Relaxed crystal structures

Y20Si11Sb (Amm2), relaxed in r2SCAN:
{"group": "Amm2", "cell": {"a": 12.79, "b": 14.732, "c": 8.49}, "sites": [["Y", "2a", 0, 0, 0], ["Y", "2b", 0.5, 0, 0.0081], ["Y", "4c", 0.2474, 0, 0.4877], ["Y", "4d", 0, 0.1223, 0.3658], ["Y", "4e", 0.5, 0.1258, 0.3588], ["Y", "8f", 0.1247, 0.1656, 0.7436], ["Y", "8f", 0.2483, 0.1218, 0.1217], ["Y", "8f", 0.3727, 0.1723, 0.7473], ["Si", "2a", 0, 0, 0.636], ["Si", "4c", 0.2509, 0, 0.8512], ["Si", "4d", 0, 0.1965, 0.0476], ["Si", "4e", 0.5, 0.1971, 0.0456], ["Si", "8f", 0.2489, 0.196, 0.4413], ["Sb", "2b", 0.5, 0, 0.6379]]}

Y20MnSi11 (Amm2), relaxed in r2SCAN:
{"group": "Amm2", "cell": {"a": 12.776, "b": 14.76, "c": 8.45}, "sites": [["Y", "2a", 0, 0, 0], ["Y", "2b", 0.5, 0, 0.0041], ["Y", "4c", 0.2472, 0, 0.5181], ["Y", "4d", 0, 0.1225, 0.6317], ["Y", "4e", 0.5, 0.1224, 0.6402], ["Y", "8f", 0.1245, 0.1728, 0.2592], ["Y", "8f", 0.2502, 0.1227, 0.8843], ["Y", "8f", 0.3753, 0.1645, 0.2629], ["Mn", "2a", 0, 0, 0.3557], ["Si", "2b", 0.5, 0, 0.368], ["Si", "4c", 0.2372, 0, 0.16], ["Si", "4d", 0, 0.1948, 0.9531], ["Si", "4e", 0.5, 0.1966, 0.9594], ["Si", "8f", 0.2533, 0.1973, 0.5653]]}

Y20FeSi11 (Amm2), relaxed in r2SCAN:
{"group": "Amm2", "cell": {"a": 12.784, "b": 14.72, "c": 8.427}, "sites": [["Y", "2a", 0, 0, 0], ["Y", "2b", 0.5, 0, 0.0011], ["Y", "4c", 0.248, 0, 0.4887], ["Y", "4d", 0, 0.1197, 0.3758], ["Y", "4e", 0.5, 0.1222, 0.3652], ["Y", "8f", 0.1243, 0.1706, 0.7437], ["Y", "8f", 0.2496, 0.1224, 0.122], ["Y", "8f", 0.3757, 0.1654, 0.7432], ["Fe", "2a", 0, 0, 0.6493], ["Si", "2b", 0.5, 0, 0.6379], ["Si", "4c", 0.2386, 0, 0.8458], ["Si", "4d", 0, 0.1958, 0.0513], ["Si", "4e", 0.5, 0.1965, 0.0459], ["Si", "8f", 0.2535, 0.1973, 0.4399]]}

Y20MnSi11 (Amm2), relaxed in LDA:
{"group": "Amm2", "cell": {"a": 12.419, "b": 14.434, "c": 8.249}, "sites": [["Y", "2a", 0, 0, 0], ["Y", "2b", 0.5, 0, 0.0141], ["Y", "4c", 0.2469, 0, 0.5022], ["Y", "4d", 0, 0.1178, 0.3921], ["Y", "4e", 0.5, 0.1222, 0.3772], ["Y", "8f", 0.1239, 0.1704, 0.7527], ["Y", "8f", 0.2482, 0.1224, 0.1329], ["Y", "8f", 0.3752, 0.1652, 0.7551], ["Mn", "2a", 0, 0, 0.658], ["Si", "2b", 0.5, 0, 0.6511], ["Si", "4c", 0.2385, 0, 0.8558], ["Si", "4d", 0, 0.1948, 0.0627], ["Si", "4e", 0.5, 0.1974, 0.0572], ["Si", "8f", 0.254, 0.1979, 0.4518]]}

Y20CrSi11 (Amm2), relaxed in r2SCAN:
{"group": "Amm2", "cell": {"a": 12.787, "b": 14.813, "c": 8.432}, "sites": [["Y", "2a", 0, 0, 0], ["Y", "2b", 0.5, 0, 0.0064], ["Y", "4c", 0.251, 0, 0.5188], ["Y", "4d", 0, 0.122, 0.6352], ["Y", "4e", 0.5, 0.1228, 0.6422], ["Y", "8f", 0.1258, 0.1762, 0.2643], ["Y", "8f", 0.2511, 0.1219, 0.8875], ["Y", "8f", 0.3757, 0.1644, 0.2646], ["Cr", "2a", 0, 0, 0.347], ["Si", "2b", 0.5, 0, 0.3706], ["Si", "4c", 0.2343, 0, 0.1637], ["Si", "4d", 0, 0.1954, 0.9588], ["Si", "4e", 0.5, 0.1962, 0.9616], ["Si", "8f", 0.2546, 0.1965, 0.5677]]}

Y20CoSi11 (Amm2), relaxed in r2SCAN:
{"group": "Amm2", "cell": {"a": 12.79, "b": 14.692, "c": 8.417}, "sites": [["Y", "2a", 0, 0, 0], ["Y", "2b", 0.5, 0, 0.0068], ["Y", "4c", 0.2505, 0, 0.4951], ["Y", "4d", 0, 0.1192, 0.3801], ["Y", "4e", 0.5, 0.1222, 0.3713], ["Y", "8f", 0.1244, 0.1687, 0.7467], ["Y", "8f", 0.2491, 0.1222, 0.1277], ["Y", "8f", 0.3752, 0.1662, 0.7495], ["Co", "2a", 0, 0, 0.655], ["Si", "2b", 0.5, 0, 0.644], ["Si", "4c", 0.2413, 0, 0.8517], ["Si", "4d", 0, 0.1954, 0.0551], ["Si", "4e", 0.5, 0.1965, 0.0517], ["Si", "8f", 0.2527, 0.1974, 0.4454]]}

Y20Si11Bi (Amm2), relaxed in r2SCAN:
{"group": "Amm2", "cell": {"a": 12.807, "b": 14.758, "c": 8.501}, "sites": [["Y", "2a", 0, 0, 0], ["Y", "2b", 0.5, 0, 0.011], ["Y", "4c", 0.2459, 0, 0.4872], ["Y", "4d", 0, 0.1226, 0.3657], ["Y", "4e", 0.5, 0.1266, 0.3573], ["Y", "8f", 0.1245, 0.1652, 0.7435], ["Y", "8f", 0.2475, 0.1218, 0.1214], ["Y", "8f", 0.3718, 0.174, 0.7479], ["Si", "2a", 0, 0, 0.6354], ["Si", "4c", 0.2511, 0, 0.8511], ["Si", "4d", 0, 0.1964, 0.0477], ["Si", "4e", 0.5, 0.1973, 0.0451], ["Si", "8f", 0.2481, 0.1959, 0.4413], ["Bi", "2b", 0.5, 0, 0.6386]]}

Y20InSi11 (Amm2), relaxed in r2SCAN:
{"group": "Amm2", "cell": {"a": 12.874, "b": 14.731, "c": 8.486}, "sites": [["Y", "2a", 0, 0, 0], ["Y", "2b", 0.5, 0, 0.0079], ["Y", "4c", 0.2518, 0, 0.5223], ["Y", "4d", 0, 0.1238, 0.6471], ["Y", "4e", 0.5, 0.1224, 0.6429], ["Y", "8f", 0.1272, 0.1719, 0.263], ["Y", "8f", 0.2532, 0.1216, 0.8878], ["Y", "8f", 0.3762, 0.1652, 0.265], ["In", "2a", 0, 0, 0.3652], ["Si", "2b", 0.5, 0, 0.3718], ["Si", "4c", 0.2479, 0, 0.1598], ["Si", "4d", 0, 0.1976, 0.963], ["Si", "4e", 0.5, 0.1965, 0.9614], ["Si", "8f", 0.253, 0.1967, 0.5682]]}
